Relaxed structures: P-3m1 MgBr2(0001) on I-42d AgGaTe2(101)

11 cells of MgBr2(0001) on 3 of AgGaTe2(101), with [1-100] along [010]; the film is strained by −2.8% and −4.6% in the plane and +2.9% along its normal. The learned potential PET-MAD placed the film on the substrate, for up to three pairs of terminations. DFT then relaxed up to 6 Å on each side of the interface, with the rest of the substrate held and the rest of the film rigid, and the same atoms of each slab alone.

The interface (24 Ag, 66 Br, 24 Ga, 33 Mg and 48 Te atoms), relaxed in r2SCAN+rVV10:
195
Lattice="6.3196 0 0 -3.1598 20.4336 0 0 0 53.76" pbc="T T F"
Te 1.66 1.263 6.779
Te 4.82 8.074 6.779
Te 1.66 14.886 6.779
Te 1.593 5.488 7.719
Te -1.567 12.3 7.719
Te 1.593 19.111 7.719
Ga 2.767 3.211 7.989
Ga -0.392 10.022 7.989
Ga 2.767 16.833 7.989
Ga -0.028 0.601 8.647
Ga 3.132 7.412 8.647
Ga -0.028 14.223 8.647
Te 4.864 2.736 9.411
Te 1.704 9.548 9.411
Te -1.456 16.359 9.411
Ag 0.142 4.957 10.027
Ag 3.301 11.768 10.027
Ag 0.142 18.579 10.027
Te 1.432 0.058 10.787
Te 4.592 6.869 10.787
Te 1.432 13.68 10.787
Ag 3.129 2.126 11.491
Ag -0.031 8.937 11.491
Ag 3.129 15.748 11.491
Te 1.58 4.276 12.305
Te -1.58 11.087 12.305
Te 1.58 17.898 12.305
Ga 3.16 6.293 12.906
Ga 0 13.104 12.906
Ga 3.16 19.915 12.906
Te 4.852 1.551 13.605
Te 1.692 8.362 13.605
Te -1.468 15.173 13.605
Ga 0 3.62 14.305
Ga 3.16 10.432 14.305
Ga 0 17.243 14.305
Te 4.74 5.638 14.906
Te 1.58 12.449 14.906
Te -1.58 19.26 14.906
Ag 3.16 0.948 15.705
Ag 0 7.759 15.705
Ag 3.16 14.57 15.705
Te 1.468 3.017 16.405
Te 4.628 9.828 16.405
Te 1.468 16.639 16.405
Ag 3.16 5.086 17.105
Ag 0 11.897 17.105
Ag 3.16 18.709 17.105
Te 4.74 0.396 17.903
Te 1.58 7.207 17.903
Te -1.58 14.019 17.903
Ga 0 2.414 18.504
Ga 3.16 9.225 18.504
Ga 0 16.036 18.504
Te 4.852 4.483 19.204
Te 1.692 11.294 19.204
Te -1.468 18.105 19.204
Ga 0 6.552 19.904
Ga 3.16 13.363 19.904
Ga 0 20.174 19.904
Te 1.58 1.758 20.504
Te 4.74 8.569 20.504
Te 1.58 15.381 20.504
Ag 3.16 3.879 21.303
Ag 0 10.691 21.303
Ag 3.16 17.502 21.303
Te 1.468 5.949 22.003
Te -1.692 12.76 22.003
Te 1.468 19.571 22.003
Ag 0 1.207 22.703
Ag 3.16 8.018 22.703
Ag 0 14.829 22.703
Te 4.763 3.339 23.5
Te 1.609 10.156 23.503
Te -1.548 16.966 23.494
Ga 0.025 5.34 24.12
Ga 3.194 12.151 24.129
Ga 0.027 18.966 24.124
Te 1.722 0.635 24.779
Te 4.903 7.458 24.762
Te 1.739 14.264 24.766
Ga 3.243 2.67 25.539
Ga 3.262 16.297 25.537
Ga 0.106 9.485 25.553
Te 1.731 4.802 26.067
Te -1.426 11.607 26.091
Te 1.741 18.428 26.068
Ag 2.872 7.383 26.541
Ag -0.297 14.189 26.547
Ag 6.004 0.587 26.573
Ag -0.12 3.441 27.336
Ag -0.085 17.032 27.332
Ag 3.071 10.226 27.383
Te 4.092 1.996 27.88
Te 0.964 8.758 27.875
Te -2.2 15.595 27.864
Br 2.563 0.26 31.108
Br 5.749 2.119 31.139
Br 2.563 3.982 31.086
Br -0.596 5.836 31.068
Br 2.562 7.695 31.101
Br -0.638 9.57 31.121
Br 2.542 11.417 31.081
Br -0.621 13.283 31.083
Br 2.521 15.131 31.149
Br -0.598 16.996 31.131
Br 2.562 18.846 31.093
Mg 3.608 2.127 32.649
Mg 3.613 5.836 32.635
Mg 0.434 7.697 32.634
Mg 0.428 11.425 32.638
Mg 0.459 0.26 32.672
Mg 0.46 3.993 32.656
Mg 3.585 9.561 32.661
Mg 3.591 13.267 32.65
Mg 0.424 15.129 32.684
Mg 3.594 16.995 32.666
Mg 0.455 18.85 32.666
Br 4.658 0.273 34.211
Br 1.508 2.133 34.212
Br 4.657 3.99 34.194
Br 1.496 5.85 34.192
Br 4.649 7.692 34.196
Br 1.475 9.559 34.191
Br -1.683 11.421 34.203
Br 1.476 13.259 34.209
Br -1.685 15.126 34.214
Br 1.489 16.995 34.226
Br -1.666 18.844 34.219
Br 2.525 0.273 37.508
Br 5.685 2.13 37.508
Br 2.525 3.988 37.508
Br -0.635 5.846 37.508
Br 2.525 7.703 37.508
Br -0.635 9.561 37.508
Br 2.525 11.418 37.508
Br -0.635 13.276 37.508
Br 2.525 15.134 37.508
Br -0.635 16.991 37.508
Br 2.525 18.849 37.508
Mg 0.414 0.274 39.055
Mg 3.574 2.131 39.055
Mg 0.414 3.989 39.055
Mg 3.574 5.847 39.055
Mg 0.414 7.704 39.055
Mg 3.574 9.562 39.055
Mg 0.414 11.419 39.055
Mg 3.574 13.277 39.055
Mg 0.414 15.135 39.055
Mg 3.574 16.992 39.055
Mg 0.414 18.85 39.055
Br 4.622 0.273 40.602
Br 1.463 2.131 40.602
Br 4.622 3.988 40.602
Br 1.463 5.846 40.602
Br 4.622 7.703 40.602
Br 1.463 9.561 40.602
Br -1.697 11.418 40.602
Br 1.463 13.276 40.602
Br -1.697 15.134 40.602
Br 1.463 16.991 40.602
Br -1.697 18.849 40.602
Br 2.506 0.269 43.911
Br 5.666 2.127 43.911
Br 2.506 3.984 43.911
Br -0.654 5.842 43.911
Br 2.506 7.7 43.911
Br -0.654 9.557 43.911
Br 2.506 11.415 43.911
Br -0.654 13.272 43.911
Br 2.506 15.13 43.911
Br -0.654 16.988 43.911
Br 2.506 18.845 43.911
Mg 0.391 0.27 45.458
Mg 3.551 2.127 45.458
Mg 0.391 3.985 45.458
Mg 3.551 5.843 45.458
Mg 0.391 7.7 45.458
Mg 3.551 9.558 45.458
Mg 0.391 11.415 45.458
Mg 3.551 13.273 45.458
Mg 0.391 15.131 45.458
Mg 3.551 16.988 45.458
Mg 0.391 18.846 45.458
Br 4.599 0.27 47.014
Br 1.44 2.127 47.014
Br 4.6 3.985 47.014
Br 1.44 5.843 47.014
Br 4.599 7.7 47.014
Br 1.44 9.558 47.014
Br -1.72 11.415 47.014
Br 1.44 13.273 47.014
Br -1.72 15.131 47.014
Br 1.44 16.988 47.014
Br -1.72 18.846 47.014

The strained slab of P-3m1 MgBr2(0001) alone (66 Br and 33 Mg atoms), relaxed in r2SCAN+rVV10:
99
Lattice="6.3196 0 0 -3.1598 20.4336 0 0 0 30.24" pbc="T T F"
Br 2.577 0.277 7.168
Br 5.736 2.134 7.167
Br 2.579 3.99 7.169
Br -0.582 5.847 7.167
Br 2.577 7.705 7.168
Br -0.582 9.564 7.167
Br 2.577 11.422 7.168
Br -0.583 13.279 7.168
Br 2.578 15.137 7.168
Br -0.582 16.994 7.168
Br 2.578 18.853 7.167
Mg 0.462 0.281 8.721
Mg 3.623 2.134 8.723
Mg 0.463 3.993 8.722
Mg 3.623 5.851 8.72
Mg 0.462 7.708 8.721
Mg 3.622 9.566 8.72
Mg 0.462 11.424 8.721
Mg 3.623 13.282 8.721
Mg 0.463 15.14 8.721
Mg 3.622 16.998 8.722
Mg 0.462 18.855 8.72
Br 4.669 0.28 10.267
Br 1.511 2.135 10.269
Br 4.671 3.992 10.269
Br 1.511 5.85 10.267
Br 4.67 7.707 10.268
Br 1.51 9.565 10.267
Br -1.649 11.422 10.267
Br 1.51 13.28 10.267
Br -1.649 15.139 10.268
Br 1.51 16.996 10.266
Br -1.649 18.855 10.268
Br 2.542 0.28 13.567
Br 5.701 2.137 13.567
Br 2.542 3.995 13.567
Br -0.618 5.853 13.567
Br 2.542 7.71 13.567
Br -0.618 9.568 13.567
Br 2.542 11.425 13.567
Br -0.618 13.283 13.567
Br 2.542 15.141 13.567
Br -0.618 16.998 13.567
Br 2.541 18.856 13.567
Mg 0.43 0.281 15.114
Mg 3.59 2.138 15.114
Mg 0.431 3.996 15.114
Mg 3.59 5.854 15.114
Mg 0.43 7.711 15.114
Mg 3.59 9.569 15.114
Mg 0.43 11.426 15.114
Mg 3.59 13.284 15.114
Mg 0.43 15.142 15.114
Mg 3.59 16.999 15.114
Mg 0.43 18.857 15.114
Br 4.639 0.28 16.661
Br 1.479 2.138 16.661
Br 4.639 3.995 16.661
Br 1.479 5.853 16.661
Br 4.639 7.71 16.661
Br 1.479 9.568 16.661
Br -1.681 11.425 16.661
Br 1.479 13.283 16.661
Br -1.681 15.141 16.661
Br 1.479 16.998 16.661
Br -1.681 18.856 16.661
Br 2.522 0.276 19.97
Br 5.682 2.134 19.97
Br 2.522 3.991 19.97
Br -0.637 5.849 19.97
Br 2.522 7.707 19.97
Br -0.637 9.564 19.97
Br 2.522 11.422 19.97
Br -0.637 13.279 19.97
Br 2.522 15.137 19.97
Br -0.637 16.995 19.97
Br 2.522 18.852 19.97
Mg 0.408 0.277 21.517
Mg 3.567 2.135 21.517
Mg 0.407 3.992 21.517
Mg 3.567 5.85 21.517
Mg 0.407 7.707 21.517
Mg 3.567 9.565 21.517
Mg 0.407 11.422 21.517
Mg 3.567 13.28 21.517
Mg 0.407 15.138 21.517
Mg 3.567 16.995 21.517
Mg 0.408 18.853 21.517
Br 4.616 0.277 23.073
Br 1.456 2.134 23.073
Br 4.616 3.992 23.073
Br 1.456 5.85 23.073
Br 4.616 7.707 23.073
Br 1.456 9.565 23.073
Br -1.704 11.422 23.073
Br 1.456 13.28 23.073
Br -1.704 15.138 23.073
Br 1.456 16.995 23.073
Br -1.704 18.853 23.073

The interface (24 Ag, 66 Br, 24 Ga, 33 Mg and 48 Te atoms), relaxed in r2SCAN+rVV10:
195
Lattice="6.3196 0 0 -3.1598 20.4336 0 0 0 53.76" pbc="T T F"
Te 4.111 4.024 6.737
Te 0.951 10.835 6.737
Te -2.209 17.647 6.737
Ag -0.165 2.561 7.461
Ag 2.995 9.372 7.461
Ag -0.165 16.183 7.461
Ag -0.354 5.405 8.166
Ag 2.805 12.217 8.166
Ag -0.354 19.028 8.166
Te 1.735 1.196 8.648
Te 4.895 8.007 8.648
Te 1.735 14.819 8.648
Ga 3.245 3.36 9.097
Ga 0.085 10.172 9.097
Ga 3.245 16.983 9.097
Te 1.73 5.393 9.912
Te -1.43 12.204 9.912
Te 1.73 19.015 9.912
Ga 0.014 0.698 10.59
Ga 3.174 7.51 10.59
Ga 0.014 14.321 10.59
Te 4.747 2.707 11.178
Te 1.588 9.518 11.178
Te -1.572 16.329 11.178
Ag 0 4.827 11.995
Ag 3.16 11.638 11.995
Ag 0 18.45 11.995
Te 1.468 0.085 12.695
Te 4.628 6.896 12.695
Te 1.468 13.708 12.695
Ag 3.16 2.155 13.395
Ag 0 8.966 13.395
Ag 3.16 15.777 13.395
Te 1.58 4.276 14.193
Te -1.58 11.087 14.193
Te 1.58 17.898 14.193
Ga 3.16 6.293 14.794
Ga 0 13.104 14.794
Ga 3.16 19.915 14.794
Te 4.852 1.551 15.494
Te 1.692 8.362 15.494
Te -1.468 15.173 15.494
Ga 0 3.62 16.194
Ga 3.16 10.432 16.194
Ga 0 17.243 16.194
Te 4.74 5.638 16.794
Te 1.58 12.449 16.794
Te -1.58 19.26 16.794
Ag 3.16 0.948 17.593
Ag 0 7.759 17.593
Ag 3.16 14.57 17.593
Te 1.468 3.017 18.293
Te 4.628 9.828 18.293
Te 1.468 16.639 18.293
Ag 3.16 5.086 18.993
Ag 0 11.897 18.993
Ag 3.16 18.709 18.993
Te 4.74 0.396 19.792
Te 1.58 7.207 19.792
Te -1.58 14.019 19.792
Ga 0 2.414 20.393
Ga 3.16 9.225 20.393
Ga 0 16.036 20.393
Te 4.852 4.483 21.092
Te 1.692 11.294 21.092
Te -1.468 18.105 21.092
Ga 0 6.552 21.792
Ga 3.16 13.363 21.792
Ga 0 20.174 21.792
Te 1.58 1.758 22.393
Te 4.74 8.569 22.393
Te 1.58 15.381 22.393
Ag 3.142 3.906 23.221
Ag -0.013 10.715 23.227
Ag 3.148 17.526 23.23
Te 1.428 5.976 23.904
Te -1.722 12.791 23.903
Te 1.437 19.604 23.902
Ag 0.183 1.053 24.689
Ag 3.34 7.85 24.681
Ag 0.196 14.658 24.691
Te 4.862 3.252 25.291
Te 1.73 10.068 25.28
Te -1.421 16.875 25.28
Ga -0.052 5.408 26.011
Ga 3.139 12.219 26.024
Ga -0.028 19.036 26.021
Ga 2.759 2.805 26.684
Ga -0.374 9.603 26.661
Ga 2.792 16.416 26.659
Te 1.611 0.52 26.995
Te 4.771 7.336 26.987
Te 1.631 14.144 26.995
Te -1.465 11.556 27.849
Te 1.721 18.394 27.825
Te 1.648 4.765 27.853
Br 3.246 1.025 31.133
Br 0.089 2.872 31.139
Br 0.096 6.597 31.113
Br 3.249 8.457 31.1
Br 0.086 10.313 31.128
Br 0.057 14.034 31.129
Br 3.217 15.9 31.131
Br 3.276 4.734 31.158
Br 3.208 12.191 31.155
Br 0.044 17.746 31.182
Br 3.239 19.608 31.163
Mg 1.133 1.03 32.698
Mg 4.306 2.876 32.703
Mg 1.137 4.739 32.676
Mg 4.305 6.608 32.676
Mg 1.14 8.454 32.666
Mg 4.277 10.315 32.664
Mg 1.108 12.18 32.696
Mg -2.051 14.039 32.688
Mg 1.105 15.885 32.693
Mg -2.052 17.747 32.721
Mg 1.118 19.604 32.705
Br 2.183 2.888 34.24
Br 5.353 4.751 34.237
Br 2.185 6.604 34.22
Br -0.979 8.463 34.217
Br 2.172 10.309 34.227
Br -1.002 12.168 34.231
Br 2.156 14.036 34.244
Br 5.336 1.026 34.254
Br -1.006 15.877 34.254
Br 2.157 17.74 34.255
Br -0.991 19.613 34.261
Br 3.204 1.028 37.542
Br 0.044 2.886 37.542
Br 3.204 4.743 37.542
Br 0.044 6.601 37.542
Br 3.204 8.459 37.542
Br 0.044 10.316 37.542
Br 3.204 12.174 37.542
Br 0.044 14.031 37.542
Br 3.204 15.889 37.542
Br 0.044 17.747 37.542
Br 3.204 19.604 37.542
Mg 1.093 1.029 39.089
Mg 4.253 2.887 39.089
Mg 1.093 4.744 39.089
Mg 4.253 6.602 39.089
Mg 1.093 8.46 39.089
Mg 4.253 10.317 39.089
Mg 1.093 12.175 39.089
Mg -2.067 14.032 39.089
Mg 1.093 15.89 39.089
Mg -2.067 17.748 39.089
Mg 1.093 19.605 39.089
Br 5.301 1.028 40.636
Br 2.141 2.886 40.636
Br 5.301 4.744 40.636
Br 2.141 6.601 40.636
Br -1.018 8.459 40.636
Br 2.141 10.316 40.636
Br -1.019 12.174 40.636
Br 2.141 14.031 40.636
Br -1.018 15.889 40.636
Br 2.141 17.747 40.636
Br -1.019 19.604 40.636
Br 3.185 1.025 43.945
Br 0.025 2.882 43.945
Br 3.185 4.74 43.945
Br 0.025 6.597 43.945
Br 3.185 8.455 43.945
Br 0.025 10.313 43.945
Br 3.185 12.17 43.945
Br 0.025 14.028 43.945
Br 3.185 15.886 43.945
Br 0.025 17.743 43.945
Br 3.185 19.601 43.945
Mg 1.07 1.025 45.492
Mg 4.23 2.883 45.492
Mg 1.07 4.741 45.492
Mg 4.23 6.598 45.492
Mg 1.07 8.456 45.492
Mg 4.23 10.313 45.492
Mg 1.07 12.171 45.492
Mg -2.09 14.028 45.492
Mg 1.07 15.886 45.492
Mg -2.09 17.744 45.492
Mg 1.07 19.601 45.492
Br 5.278 1.025 47.048
Br 2.118 2.883 47.048
Br 5.278 4.74 47.048
Br 2.118 6.598 47.048
Br -1.041 8.456 47.048
Br 2.118 10.313 47.048
Br -1.041 12.171 47.048
Br 2.118 14.028 47.048
Br -1.041 15.886 47.048
Br 2.118 17.744 47.048
Br -1.041 19.601 47.048
